Relaxed point defects in InZnNS (Pca21)

Each is one defect in a periodic cell, named by the atoms that it adds and removes. Nearby atoms may have rearranged, and its site needn't be the most stable one. Unless it was free, the lattice is the bulk crystal's, which may come from another functional.

Zn in place of one N atom (In16N15S16Zn17, charge +3), relaxed in r2SCAN:
64
Lattice="-6.3546 -7.3239 5.984 6.3546 -7.3239 5.984 -6.3546 7.3239 5.984" pbc="T T T"
In -0.704 -0.888 3.161
S -0.555 -4.678 5.085
S -3.751 -2.78 5.145
N -0.508 -0.932 5.272
N -3.67 0.779 5.253
Zn 3.562 -4.824 5.716
Zn 0.362 -2.653 5.733
Zn -2.805 -4.806 5.765
Zn -6.003 -2.585 5.802
Zn -2.789 2.41 5.845
Zn -6.017 4.719 5.751
In -5.665 -6.59 6.027
In 0.704 -6.634 6.097
In -2.5 -0.82 6.119
In -5.646 0.715 6.074
S 3.856 -4.705 8.103
S -2.629 -4.613 8.1
S 0.482 -2.813 8.079
S -2.555 2.713 8.115
S -5.701 4.619 8.071
N 0.558 -6.532 8.24
S -5.88 -2.873 8.189
N -5.748 0.892 8.216
N -2.62 -8.194 8.262
N 3.732 -8.227 8.251
N -2.644 -0.896 8.262
Zn -6.449 -5.253 8.611
Zn -6.661 2.572 8.734
Zn -3.454 -9.898 8.799
Zn 2.841 -9.922 8.789
Zn -0.362 -4.88 8.77
Zn -3.529 -2.57 8.802
In -0.624 -8.12 9.107
In 2.515 -6.651 9.106
In -3.768 -6.593 9.103
In -0.672 -0.773 9.102
In -6.986 -0.571 9.074
In -3.792 0.73 9.097
Zn -7.881 -3.184 9.672
S -6.815 -4.718 11.046
S -9.921 -2.809 11.012
S -0.54 -11.947 11.087
S -3.717 -10.1 11.125
S -0.533 -4.634 11.09
S -3.69 -2.777 11.113
N -3.684 -6.518 11.237
N -6.873 -0.93 11.205
N -3.675 0.806 11.249
N -0.491 -8.214 11.254
N -0.489 -0.894 11.257
N -10.032 0.809 11.259
Zn -2.802 -4.823 11.77
Zn -5.893 -2.557 11.791
In -2.455 -8.107 12.062
In -5.603 -6.753 12.138
In -8.821 -0.756 12.11
In -2.486 -0.79 12.085
S -2.575 -4.629 14.094
S -5.762 -2.766 14.093
N -2.611 -8.209 14.226
N -5.79 -6.534 14.248
Zn -3.723 -9.794 14.565
Zn -6.648 -4.822 14.728
In -3.816 -6.588 15.089

Zn in place of one N atom (In16N15S16Zn17, charge -1), loosely relaxed in r2SCAN:
64
Lattice="-6.3546 -7.3239 5.984 6.3546 -7.3239 5.984 -6.3546 7.3239 5.984" pbc="T T T"
S 0.524 -2.6 2.154
In -0.904 -0.671 3.289
S -0.505 -4.602 5.116
S -3.755 -2.773 5.158
N -3.721 0.836 5.27
N -0.597 -0.91 5.412
Zn 3.527 -4.772 5.709
In -5.643 -6.528 5.827
Zn -2.781 -4.82 5.76
Zn -6 -2.609 5.817
Zn 0.353 -2.57 5.824
Zn -2.894 2.529 5.831
Zn -6.011 4.844 5.789
In 0.688 -6.585 6.144
In -5.691 0.737 6.122
In -2.578 -0.769 6.166
S -2.462 -4.548 8.078
S 3.471 -4.536 8.064
S 0.575 -2.72 8.141
S -2.698 2.718 8.137
N 3.568 -8.241 8.244
Zn -5.794 -6.288 8.242
S -5.844 -2.849 8.169
N -2.493 -8.242 8.257
N 0.522 -6.498 8.283
N -2.719 -0.884 8.287
N -5.817 0.856 8.267
Zn 2.775 -9.925 8.808
Zn -3.551 -9.817 8.759
Zn -0.29 -4.784 8.808
Zn -3.515 -2.62 8.805
Zn -6.627 2.595 8.775
Zn -7.222 -4.533 9.017
In -0.693 -0.757 9.003
In -0.573 -8.159 9.123
In 2.479 -6.617 9.114
In -7 -0.733 9.133
In -3.86 0.715 9.144
In -3.594 -6.616 9.224
S -0.644 -11.838 10.952
S -3.759 -10.036 11.094
S -0.509 -4.576 11.137
S -3.717 -2.757 11.124
N -0.553 -0.859 11.122
N -9.953 0.848 11.071
S -10.097 -2.723 11.157
N -0.468 -8.218 11.276
S -6.965 -4.547 11.26
N -6.857 -0.844 11.264
N -3.701 0.837 11.277
N -3.557 -6.493 11.417
Zn -2.754 -4.765 11.837
Zn -5.954 -2.503 11.791
In -5.624 -6.637 11.991
In -2.433 -8.147 12.132
In -8.854 -0.7 12.1
In -2.451 -0.735 12.109
S -2.531 -4.545 14.135
S -5.766 -2.806 14.085
N -5.811 -6.491 14.164
N -2.588 -8.22 14.26
Zn -6.754 -4.827 14.64
Zn -3.596 -9.79 14.836
In -3.796 -6.564 14.942

Zn in place of one N atom (In16N15S16Zn17, charge -3), loosely relaxed in r2SCAN:
64
Lattice="-6.3546 -7.3239 5.984 6.3546 -7.3239 5.984 -6.3546 7.3239 5.984" pbc="T T T"
Zn 1.08 -1.27 1.966
In -0.816 -0.371 3.225
S -0.564 -4.535 5.14
S -3.777 -2.692 5.153
N 2.638 -6.438 5.297
N -3.772 0.937 5.289
N -0.646 -0.763 5.416
Zn 0.294 -2.441 5.748
Zn -2.847 -4.738 5.791
Zn 3.522 -4.748 5.811
Zn -6.027 -2.519 5.84
Zn -2.832 2.606 5.789
In 0.663 -6.567 6.11
In -2.61 -0.679 6.169
In -5.728 0.826 6.167
In -5.683 -6.561 6.268
S -5.315 3.8 7.712
S -2.586 -4.519 8.092
S 3.754 -4.526 8.12
S 0.586 -2.725 8.076
S -2.423 2.602 8.125
N 0.507 -6.429 8.245
S -5.812 -2.805 8.154
N -2.564 -8.207 8.299
N 3.547 -8.12 8.29
N -2.702 -0.849 8.298
N -5.847 0.752 8.322
Zn -6.568 -5.06 8.706
Zn -0.393 -4.75 8.711
Zn -3.247 -9.996 8.812
Zn 2.799 -9.822 8.82
Zn -3.557 -2.546 8.805
Zn -6.751 2.457 8.85
In -0.616 -8.052 9.13
In -4.04 -6.556 9.114
In 2.463 -6.478 9.11
In -7.027 -0.841 9.133
In -0.682 -0.735 9.061
In -3.857 0.747 9.146
S -0.635 -4.596 11.023
S -10.051 -2.679 11.018
S -0.588 -11.847 11.1
S -3.769 -10.035 11.092
S -6.932 -4.525 11.107
S -3.774 -2.676 11.143
N -0.558 -0.846 11.195
N -10.05 0.922 11.199
N -0.504 -8.139 11.285
N -3.714 -6.424 11.316
N -6.915 -0.824 11.282
Zn 0.335 -2.551 11.625
Zn -2.868 -4.725 11.782
Zn -6.04 -2.513 11.817
In -2.506 -8.013 12.065
In -5.706 -6.523 12.108
In -8.914 -0.66 12.136
In -2.467 -0.693 12.158
S -2.582 -4.51 14.113
S -5.767 -2.759 14.123
N -2.608 -8.158 14.21
N -5.754 -6.499 14.257
Zn -3.52 -9.828 14.694
Zn -6.579 -4.818 14.825
In -3.786 -6.565 15.073

Zn in place of one N atom (In16N15S16Zn17, charge +2, atomic moments summing to 0.6 μB), loosely relaxed in r2SCAN:
64
Lattice="-6.3546 -7.3239 5.984 6.3546 -7.3239 5.984 -6.3546 7.3239 5.984" pbc="T T T"
In -0.582 -0.791 3.181
S -0.563 -4.682 5.102
S -3.751 -2.792 5.151
N -0.528 -0.936 5.315
N -3.678 0.775 5.25
Zn 3.553 -4.806 5.687
Zn 0.343 -2.653 5.747
Zn -6.002 4.758 5.741
Zn -2.822 -4.828 5.793
Zn -6.009 -2.579 5.786
Zn -2.777 2.403 5.827
In -5.713 -6.508 6.028
In 0.707 -6.635 6.107
In -2.514 -0.827 6.122
In -5.651 0.728 6.077
S -2.669 -4.687 8.137
S 3.836 -4.696 8.08
S 0.473 -2.826 8.09
S -2.564 2.692 8.094
S -5.712 4.605 8.058
S -5.876 -2.865 8.179
N -5.752 0.885 8.225
N -2.625 -8.214 8.263
N 3.811 -8.206 8.278
N 0.563 -6.534 8.251
N -2.655 -0.919 8.265
Zn -6.415 -5.292 8.482
Zn -6.658 2.572 8.749
Zn -3.468 -9.92 8.777
Zn 2.908 -9.899 8.801
Zn -0.386 -4.892 8.781
Zn -3.516 -2.607 8.807
In -0.637 -8.123 9.103
In 2.533 -6.66 9.1
In -0.675 -0.77 9.088
In -6.99 -0.581 9.087
In -3.792 0.71 9.103
In -3.877 -6.695 9.169
Zn -7.87 -3.22 9.649
S -0.59 -11.87 10.985
S -6.813 -4.705 11.045
S -9.915 -2.815 11.011
S -3.742 -10.085 11.115
S -0.522 -4.612 11.1
S -3.68 -2.766 11.127
N -6.88 -0.92 11.219
N -0.482 -0.871 11.224
N -10.056 0.81 11.239
N -0.488 -8.201 11.252
N -3.653 -6.516 11.305
N -3.673 0.805 11.255
Zn -2.788 -4.814 11.79
Zn -5.898 -2.555 11.789
In -2.446 -8.116 12.083
In -5.6 -6.757 12.131
In -2.451 -0.775 12.102
In -8.846 -0.738 12.111
S -2.565 -4.626 14.114
S -5.717 -2.742 14.087
N -2.613 -8.23 14.243
N -5.792 -6.529 14.237
Zn -3.727 -9.817 14.578
Zn -6.64 -4.803 14.671
In -3.822 -6.595 15.084

Zn in place of one N atom (In16N15S16Zn17, charge -2, atomic moments summing to 0.6 μB), loosely relaxed in r2SCAN:
64
Lattice="-6.3546 -7.3239 5.984 6.3546 -7.3239 5.984 -6.3546 7.3239 5.984" pbc="T T T"
Zn 1.052 -1.29 1.888
In -0.759 -0.419 3.299
S -0.557 -4.531 5.132
S -3.777 -2.681 5.143
N 2.642 -6.44 5.302
N -3.775 0.926 5.295
N -0.643 -0.767 5.464
Zn 3.542 -4.761 5.816
Zn -2.832 -4.721 5.772
Zn -6.033 -2.518 5.824
Zn 0.302 -2.451 5.772
Zn -2.848 2.597 5.814
In 0.663 -6.562 6.105
In -5.619 -6.583 6.183
In -2.62 -0.685 6.183
In -5.737 0.81 6.164
S -5.328 3.796 7.692
S 3.799 -4.574 8.135
S -2.603 -4.533 8.087
S 0.596 -2.736 8.097
S -2.419 2.618 8.148
N 0.502 -6.444 8.243
S -5.805 -2.796 8.151
N -2.675 -8.166 8.292
N 3.63 -8.101 8.302
N -2.695 -0.844 8.311
N -5.848 0.755 8.321
Zn -0.394 -4.757 8.707
Zn -3.297 -9.995 8.818
Zn 2.835 -9.806 8.81
Zn -6.546 -4.996 8.786
Zn -3.552 -2.54 8.812
Zn -6.762 2.451 8.842
In -0.688 -8.017 9.127
In -4.101 -6.494 9.094
In 2.459 -6.5 9.119
In -7.027 -0.839 9.131
In -0.676 -0.726 9.055
In -3.858 0.754 9.148
S -0.65 -4.617 11.017
S -10.046 -2.686 11.016
S -0.558 -11.884 11.13
S -3.768 -10.052 11.102
S -3.773 -2.67 11.149
S -6.938 -4.514 11.156
N -0.557 -0.855 11.19
N -10.004 0.929 11.169
N -0.53 -8.143 11.275
N -3.746 -6.43 11.282
N -6.911 -0.824 11.283
Zn 0.331 -2.578 11.572
Zn -2.885 -4.731 11.755
Zn -6.03 -2.501 11.836
In -2.53 -8.02 12.052
In -5.715 -6.511 12.137
In -8.906 -0.664 12.114
In -2.466 -0.696 12.148
S -2.593 -4.514 14.089
N -2.607 -8.171 14.194
S -5.78 -2.7 14.151
N -5.751 -6.481 14.277
Zn -3.489 -9.856 14.689
Zn -6.566 -4.788 14.835
In -3.771 -6.57 15.053

Zn in place of one S atom (In16N16S15Zn17, charge +2), relaxed in r2SCAN:
64
Lattice="-6.3546 -7.3239 5.984 6.3546 -7.3239 5.984 -6.3546 7.3239 5.984" pbc="T T T"
In -0.669 -0.835 3.134
S -0.577 -4.58 5.131
S -3.766 -2.728 5.194
N 2.643 -6.464 5.282
N -0.541 -0.849 5.28
N -3.714 0.864 5.276
Zn -2.822 -4.798 5.768
Zn 3.502 -4.765 5.787
Zn 0.346 -2.535 5.803
Zn -2.854 2.561 5.799
Zn -6.028 4.778 5.792
In -5.675 -6.607 6.121
In 0.668 -6.547 6.112
In -2.505 -0.71 6.12
In -5.69 0.764 6.101
Zn -5.622 -2.942 8.025
S -2.662 -4.587 8.12
S 3.732 -4.56 8.124
S 0.562 -2.71 8.132
S -2.594 2.737 8.127
S -5.767 4.567 8.118
N -2.663 -8.162 8.257
N 3.707 -8.176 8.285
N -5.822 -6.517 8.272
N 0.539 -6.432 8.256
N -2.606 -0.816 8.274
N -5.796 0.835 8.258
Zn -3.51 -9.866 8.786
Zn 2.82 -9.864 8.786
Zn -0.334 -4.752 8.791
Zn -6.692 2.541 8.787
Zn -6.899 -5.056 8.904
Zn -3.155 -2.527 8.936
In -0.694 -7.998 9.06
In -3.856 -6.6 9.143
In 2.505 -6.582 9.115
In -0.611 -0.7 9.129
In -7.058 -0.646 9.141
In -3.822 0.765 9.123
S -3.752 -10.051 11.116
S -6.924 -4.56 11.131
S -0.59 -4.589 11.113
S -10.119 -2.727 11.125
S -3.766 -2.738 11.124
S -0.571 -11.922 11.153
N -0.555 -8.137 11.232
N -3.719 -6.475 11.277
N -6.897 -0.828 11.258
N -0.548 -0.847 11.272
N -10.07 0.849 11.254
Zn 0.31 -9.843 11.368
Zn -2.832 -4.798 11.802
Zn -6.024 -2.504 11.793
In -2.527 -8.08 12.095
In -5.691 -6.587 12.107
In -8.889 -0.752 12.096
In -2.517 -0.724 12.121
S -2.598 -4.579 14.126
S -5.798 -2.706 14.127
N -2.626 -8.18 14.247
N -5.799 -6.447 14.251
Zn -3.544 -9.839 14.801
Zn -6.7 -4.771 14.761
In -3.831 -6.559 15.091

Zn in place of one S atom (In16N16S15Zn17, charge +4), loosely relaxed in r2SCAN:
64
Lattice="-6.3546 -7.3239 5.984 6.3546 -7.3239 5.984 -6.3546 7.3239 5.984" pbc="T T T"
In -0.68 -0.853 3.124
S -0.55 -4.575 5.124
S -3.688 -2.718 5.133
N 2.681 -6.445 5.278
N -0.521 -0.833 5.26
N -3.713 0.882 5.294
Zn -2.763 -4.824 5.639
Zn 3.527 -4.766 5.835
Zn 0.374 -2.522 5.765
Zn -6.064 4.65 5.754
Zn -2.85 2.562 5.861
In -5.624 -6.977 6.015
In 0.709 -6.53 6.113
In -2.494 -0.694 6.106
In -5.687 0.769 6.11
Zn -5.192 -4.625 7.188
S -3.08 -4.477 8.028
S 0.575 -2.675 8.098
S -5.735 4.614 8.091
N -5.805 -6.423 8.189
N 0.563 -6.427 8.246
S 3.694 -4.534 8.152
N -2.632 -0.776 8.248
S -2.536 2.763 8.197
N 3.718 -8.156 8.266
N -2.657 -8.141 8.272
N -5.786 0.878 8.258
Zn -3.475 -9.86 8.812
Zn 2.84 -9.85 8.752
Zn -0.067 -4.705 8.835
Zn -6.677 2.6 8.761
Zn -7.063 -5.172 9.026
Zn -3.204 -2.428 8.978
In -0.696 -7.947 9.071
In 2.518 -6.594 9.139
In -0.648 -0.705 9.077
In -3.816 0.812 9.123
In -3.869 -6.664 9.211
In -7.116 -0.456 9.206
S -0.657 -4.641 11.049
S -3.713 -10.065 11.126
S -3.798 -2.742 11.125
Zn 0.424 -9.753 11.234
N -0.542 -8.122 11.231
S -6.933 -4.558 11.169
S -10.125 -2.733 11.154
N -0.622 -0.994 11.205
N -10.046 0.806 11.236
N -3.727 -6.498 11.314
N -6.873 -0.804 11.273
S -0.41 -11.889 11.389
Zn -2.885 -4.797 11.808
Zn -6.027 -2.494 11.785
In -2.501 -8.099 12.11
In -5.7 -6.578 12.132
In -8.846 -0.776 12.121
In -2.552 -0.743 12.109
S -2.592 -4.569 14.114
S -5.791 -2.668 14.146
N -2.603 -8.168 14.257
N -5.814 -6.429 14.283
Zn -3.522 -9.807 14.848
Zn -6.644 -4.727 14.768
In -3.836 -6.554 15.056

Zn in place of one S atom (In16N16S15Zn17, charge -2), loosely relaxed in r2SCAN:
64
Lattice="-6.3546 -7.3239 5.984 6.3546 -7.3239 5.984 -6.3546 7.3239 5.984" pbc="T T T"
In -0.674 -0.871 3.142
S -0.578 -4.551 5.123
S -3.783 -2.749 5.141
N -0.535 -0.881 5.29
N -3.694 0.843 5.274
Zn -6.079 -2.529 5.724
Zn -2.83 -4.787 5.771
Zn 3.552 -4.801 5.785
Zn 0.371 -2.55 5.819
Zn -2.822 2.534 5.794
Zn -6.004 4.77 5.788
In -5.695 -6.603 6.114
In 0.669 -6.562 6.1
In -2.52 -0.767 6.109
In -5.685 0.716 6.11
S -2.529 -4.658 8.109
S 3.864 -4.585 8.117
Zn -5.775 -2.891 8.1
S 0.608 -2.732 8.142
S -2.614 2.71 8.116
S -5.763 4.542 8.109
N -2.646 -8.214 8.24
N 0.606 -6.435 8.25
N -5.807 0.941 8.232
N 3.712 -8.199 8.274
N -5.784 -6.69 8.255
N -2.658 -0.924 8.266
Zn -3.51 -9.89 8.785
Zn 2.784 -9.865 8.774
Zn -6.551 -4.985 8.789
Zn -0.285 -4.781 8.798
Zn -6.724 2.551 8.782
Zn -3.342 -2.65 8.866
In -0.656 -8.015 9.039
In -6.908 -0.819 9.027
In -3.822 -6.637 9.111
In 2.566 -6.563 9.106
In -0.659 -0.732 9.106
In -3.873 0.7 9.099
S -0.562 -11.945 11.061
S -3.737 -10.08 11.119
S -6.922 -4.612 11.101
S -0.573 -4.585 11.114
S -3.747 -2.76 11.124
S -10.101 -2.749 11.101
N -0.544 -8.153 11.182
N -0.538 -0.875 11.246
N -3.697 0.846 11.244
N -3.711 -6.492 11.252
N -6.906 -0.794 11.257
N -10.085 0.862 11.252
Zn -6.048 -2.509 11.678
Zn -2.832 -4.814 11.78
In -2.483 -8.074 12.112
In -5.685 -6.596 12.089
In -8.865 -0.73 12.079
In -2.512 -0.748 12.107
S -2.627 -4.574 14.108
S -5.802 -2.74 14.053
N -2.65 -8.139 14.248
N -5.83 -6.48 14.232
Zn -6.712 -4.787 14.716
Zn -3.449 -9.855 14.761
In -3.844 -6.585 15.086

Zn in place of one S atom (In16N16S15Zn17, charge +1, atomic moments summing to 0.6 μB), loosely relaxed in r2SCAN:
64
Lattice="-6.3546 -7.3239 5.984 6.3546 -7.3239 5.984 -6.3546 7.3239 5.984" pbc="T T T"
In -0.673 -0.855 3.139
S -0.585 -4.557 5.148
S -3.769 -2.721 5.181
N 2.638 -6.458 5.283
N -0.544 -0.848 5.288
N -3.714 0.868 5.275
Zn -2.834 -4.787 5.783
Zn 3.501 -4.763 5.794
Zn 0.352 -2.527 5.82
Zn -2.849 2.565 5.796
Zn -6.025 4.783 5.795
In -5.682 -6.6 6.127
In 0.654 -6.544 6.11
In -2.512 -0.708 6.123
In -5.691 0.764 6.121
S -2.62 -4.602 8.126
S 3.756 -4.566 8.13
Zn -5.72 -2.933 8.091
S 0.574 -2.708 8.145
S -2.606 2.735 8.122
S -5.771 4.559 8.12
N -2.655 -8.165 8.263
N 3.705 -8.175 8.279
N -5.816 -6.593 8.272
N 0.55 -6.432 8.262
N -2.618 -0.824 8.276
N -5.807 0.892 8.259
Zn -3.514 -9.864 8.784
Zn 2.807 -9.857 8.781
Zn -6.814 -5.042 8.838
Zn -0.325 -4.754 8.793
Zn -6.719 2.545 8.803
Zn -3.199 -2.544 8.905
In -0.682 -8.007 9.067
In -3.854 -6.602 9.136
In 2.515 -6.574 9.115
In -6.957 -0.77 9.097
In -0.621 -0.7 9.124
In -3.852 0.762 9.119
S -0.587 -11.936 11.111
S -3.747 -10.042 11.118
S -6.923 -4.562 11.1
S -0.586 -4.585 11.114
S -10.116 -2.72 11.127
S -3.768 -2.736 11.114
N -0.544 -8.152 11.24
N -3.712 -6.47 11.271
N -6.909 -0.804 11.279
N -0.551 -0.847 11.268
N -10.082 0.863 11.259
Zn 0.307 -9.87 11.434
Zn -2.831 -4.79 11.797
Zn -6.038 -2.489 11.774
In -2.515 -8.066 12.121
In -5.688 -6.577 12.096
In -8.882 -0.73 12.096
In -2.521 -0.721 12.114
S -2.616 -4.562 14.121
S -5.804 -2.713 14.118
N -5.8 -6.454 14.242
N -2.624 -8.155 14.262
Zn -6.711 -4.78 14.738
Zn -3.516 -9.826 14.796
In -3.819 -6.562 15.092

Zn in place of one S atom (In16N16S15Zn17, charge +3, atomic moments summing to 0.6 μB), relaxed in r2SCAN:
64
Lattice="-6.3546 -7.3239 5.984 6.3546 -7.3239 5.984 -6.3546 7.3239 5.984" pbc="T T T"
In -0.666 -0.775 3.112
S -0.537 -4.578 5.108
S -3.738 -2.754 5.189
N -0.53 -0.828 5.25
N -3.719 0.857 5.274
Zn -2.753 -4.838 5.665
Zn 3.521 -4.786 5.774
Zn 0.361 -2.518 5.763
Zn -2.868 2.55 5.82
Zn -6.03 4.735 5.761
In -5.667 -6.72 6.034
In 0.681 -6.554 6.123
In -2.498 -0.707 6.104
In -5.69 0.755 6.103
Zn -5.053 -4.202 7.549
S -2.724 -4.587 8.077
S 3.686 -4.56 8.108
S 0.554 -2.703 8.099
S -2.583 2.73 8.146
S -5.758 4.636 8.099
N -5.758 -6.344 8.205
N -2.637 -8.183 8.269
N 3.716 -8.161 8.271
N 0.526 -6.446 8.262
N -2.623 -0.812 8.25
N -5.801 0.859 8.253
Zn -3.497 -9.886 8.788
Zn 2.835 -9.857 8.773
Zn -0.244 -4.739 8.806
Zn -6.678 2.592 8.753
Zn -3.207 -2.495 8.929
Zn -7.002 -5.019 8.96
In -0.665 -8.039 9.088
In 2.497 -6.585 9.117
In -0.636 -0.711 9.099
In -3.829 0.768 9.117
In -3.825 -6.668 9.182
In -7.116 -0.513 9.188
S -3.736 -10.069 11.109
S -0.61 -4.611 11.093
S -3.785 -2.753 11.102
S -10.12 -2.739 11.124
S -0.526 -11.929 11.185
S -6.945 -4.563 11.158
N -0.574 -0.903 11.241
N -10.048 0.818 11.229
N -0.537 -8.168 11.263
N -3.717 -6.494 11.294
N -6.893 -0.825 11.265
N -3.707 0.848 11.258
Zn 0.353 -9.843 11.506
Zn -2.847 -4.801 11.795
Zn -6.026 -2.507 11.778
In -2.515 -8.103 12.104
In -5.694 -6.576 12.113
In -8.879 -0.781 12.11
In -2.535 -0.749 12.103
S -2.596 -4.575 14.115
S -5.774 -2.706 14.115
N -2.622 -8.187 14.25
N -5.815 -6.445 14.254
Zn -3.549 -9.838 14.806
Zn -6.683 -4.753 14.764
In -3.844 -6.564 15.059

Zn in place of one S atom (In16N16S15Zn17, charge -1, atomic moments summing to 0.6 μB), loosely relaxed in r2SCAN:
64
Lattice="-6.3546 -7.3239 5.984 6.3546 -7.3239 5.984 -6.3546 7.3239 5.984" pbc="T T T"
In -0.67 -0.872 3.132
S -0.576 -4.56 5.127
S -3.756 -2.741 5.128
N -0.534 -0.876 5.28
N -3.698 0.845 5.267
Zn -2.83 -4.79 5.769
Zn 3.541 -4.799 5.775
Zn 0.369 -2.55 5.81
Zn -2.826 2.539 5.784
Zn -6.009 4.764 5.787
In -5.691 -6.605 6.108
In 0.665 -6.561 6.114
In -2.513 -0.751 6.106
In -5.683 0.717 6.116
S -2.577 -4.63 8.113
S 3.812 -4.59 8.114
Zn -5.768 -2.91 8.1
S 0.603 -2.73 8.137
S -2.612 2.715 8.107
S -5.765 4.545 8.109
N -5.794 -6.667 8.25
N -5.813 0.918 8.237
N -2.647 -8.198 8.261
N 3.714 -8.19 8.261
N 0.578 -6.443 8.267
N -2.633 -0.876 8.261
Zn -3.51 -9.886 8.784
Zn 2.802 -9.865 8.76
Zn -6.662 -5.01 8.77
Zn -0.308 -4.774 8.792
Zn -6.723 2.543 8.78
Zn -3.282 -2.594 8.875
In -0.659 -8.037 9.059
In -3.839 -6.626 9.116
In 2.546 -6.574 9.104
In -6.889 -0.834 9.078
In -0.636 -0.726 9.103
In -3.874 0.719 9.1
S -0.573 -11.964 11.046
S -3.732 -10.072 11.118
S -6.916 -4.604 11.083
S -0.574 -4.599 11.109
S -3.747 -2.758 11.114
S -10.102 -2.739 11.115
N -0.523 -8.193 11.214
N -0.539 -0.876 11.246
N -3.707 0.846 11.248
N -3.702 -6.495 11.253
N -6.91 -0.793 11.29
N -10.083 0.858 11.251
Zn 0.316 -9.906 11.65
Zn -6.043 -2.505 11.703
Zn -2.829 -4.812 11.778
In -2.479 -8.078 12.118
In -5.68 -6.596 12.079
In -8.868 -0.727 12.096
In -2.512 -0.741 12.096
S -2.622 -4.575 14.103
S -5.796 -2.74 14.067
N -5.807 -6.481 14.222
N -2.613 -8.154 14.256
Zn -6.707 -4.797 14.703
Zn -3.462 -9.846 14.779
In -3.822 -6.592 15.083

Zn in place of one In atom (In15N16S16Zn17, charge -1), relaxed in r2SCAN:
64
Lattice="-6.3546 -7.3239 5.984 6.3546 -7.3239 5.984 -6.3546 7.3239 5.984" pbc="T T T"
In -0.637 -0.715 3.088
S -0.601 -4.596 5.147
S -3.748 -2.728 5.137
N -3.809 -6.49 5.317
N -0.53 -0.847 5.254
N -3.712 0.847 5.278
Zn -2.914 -4.816 5.81
Zn 3.589 -4.79 5.77
Zn -6.041 -2.579 5.772
Zn 0.344 -2.542 5.78
Zn -2.81 2.536 5.781
Zn -5.997 4.836 5.802
Zn -5.668 -6.646 6.127
In 0.665 -6.579 6.113
In -2.499 -0.75 6.114
In -5.692 0.735 6.118
S -2.604 -4.576 8.137
S 3.737 -4.586 8.122
S -5.787 -2.724 8.126
S 0.561 -2.725 8.121
S -2.599 2.73 8.123
S -5.785 4.569 8.137
N -5.811 -6.495 8.159
N -2.637 -8.177 8.266
N 3.719 -8.172 8.266
N 0.541 -6.468 8.269
N -2.627 -0.842 8.268
N -5.822 0.848 8.271
Zn -6.68 -4.822 8.698
Zn -3.522 -9.865 8.781
Zn 2.84 -9.862 8.783
Zn -0.343 -4.775 8.791
Zn -3.521 -2.527 8.792
Zn -6.718 2.534 8.795
In -0.669 -8.063 9.105
In -3.877 -6.58 9.059
In 2.522 -6.582 9.108
In -7.03 -0.746 9.114
In -3.84 0.744 9.108
In -0.652 -0.717 9.153
S -3.738 -10.064 11.12
S -6.909 -4.595 11.079
S -0.557 -4.58 11.129
S -10.094 -2.749 11.112
S -3.738 -2.714 11.13
S -0.512 -11.984 11.158
N -3.72 -6.468 11.228
N -0.544 -8.18 11.259
N -6.91 -0.848 11.268
N -0.486 -0.791 11.286
N -3.713 0.86 11.258
Zn -2.832 -4.783 11.76
Zn -6.019 -2.541 11.776
In -2.527 -8.052 12.098
In -5.689 -6.576 12.098
In -8.913 -0.717 12.095
In -2.456 -0.703 12.1
S -2.623 -4.601 14.107
S -5.789 -2.734 14.114
N -5.821 -6.468 14.236
N -2.653 -8.162 14.253
Zn -3.533 -9.86 14.761
Zn -6.694 -4.789 14.825
In -3.876 -6.585 15.149

In in place of one N atom (In17N15S16Zn16, charge +2), loosely relaxed in r2SCAN:
64
Lattice="-6.3546 -7.3239 5.984 6.3546 -7.3239 5.984 -6.3546 7.3239 5.984" pbc="T T T"
In -0.485 -0.853 3.254
S -0.553 -4.679 5.119
S -3.742 -2.809 5.16
N -3.689 0.773 5.25
N -0.547 -0.954 5.39
Zn 3.535 -4.783 5.662
Zn -5.992 4.768 5.711
In -5.717 -6.464 5.791
Zn -2.806 -4.84 5.811
Zn 0.334 -2.66 5.809
Zn -5.988 -2.557 5.764
Zn -2.787 2.403 5.811
In 0.721 -6.627 6.129
In -2.539 -0.829 6.129
In -5.66 0.744 6.083
S -5.696 4.568 8.021
S 3.744 -4.624 8.071
S 0.438 -2.849 8.129
S -2.57 2.648 8.075
S -2.74 -4.771 8.165
S -5.885 -2.739 8.18
N -5.752 0.899 8.232
N -2.592 -8.275 8.267
N 3.885 -8.187 8.305
N 0.574 -6.541 8.267
In -6.325 -5.313 8.262
N -2.679 -0.94 8.266
Zn -3.46 -9.975 8.757
Zn 2.953 -9.877 8.814
Zn -0.424 -4.929 8.8
Zn -3.487 -2.647 8.811
Zn -6.64 2.586 8.759
In -0.695 -0.769 9.043
In -0.618 -8.146 9.102
In 2.551 -6.673 9.106
In -7.011 -0.521 9.131
In -3.804 0.682 9.118
In -3.898 -6.879 9.277
Zn -7.882 -3.194 9.621
S -0.644 -11.778 10.889
S -6.827 -4.663 11.05
S -9.925 -2.806 11.03
S -3.77 -10.065 11.104
S -0.532 -4.604 11.104
S -3.665 -2.761 11.127
N -0.483 -8.186 11.25
N -6.879 -0.89 11.243
N -0.487 -0.87 11.176
N -10.024 0.811 11.186
N -3.66 0.805 11.27
N -3.629 -6.531 11.387
Zn -2.785 -4.813 11.801
Zn -5.89 -2.53 11.771
In -2.423 -8.143 12.115
In -5.607 -6.756 12.13
In -2.425 -0.771 12.121
In -8.852 -0.731 12.126
S -2.54 -4.605 14.121
S -5.666 -2.725 14.064
N -5.795 -6.514 14.24
N -2.61 -8.24 14.266
Zn -3.777 -9.782 14.63
Zn -6.639 -4.769 14.606
In -3.802 -6.57 15.031
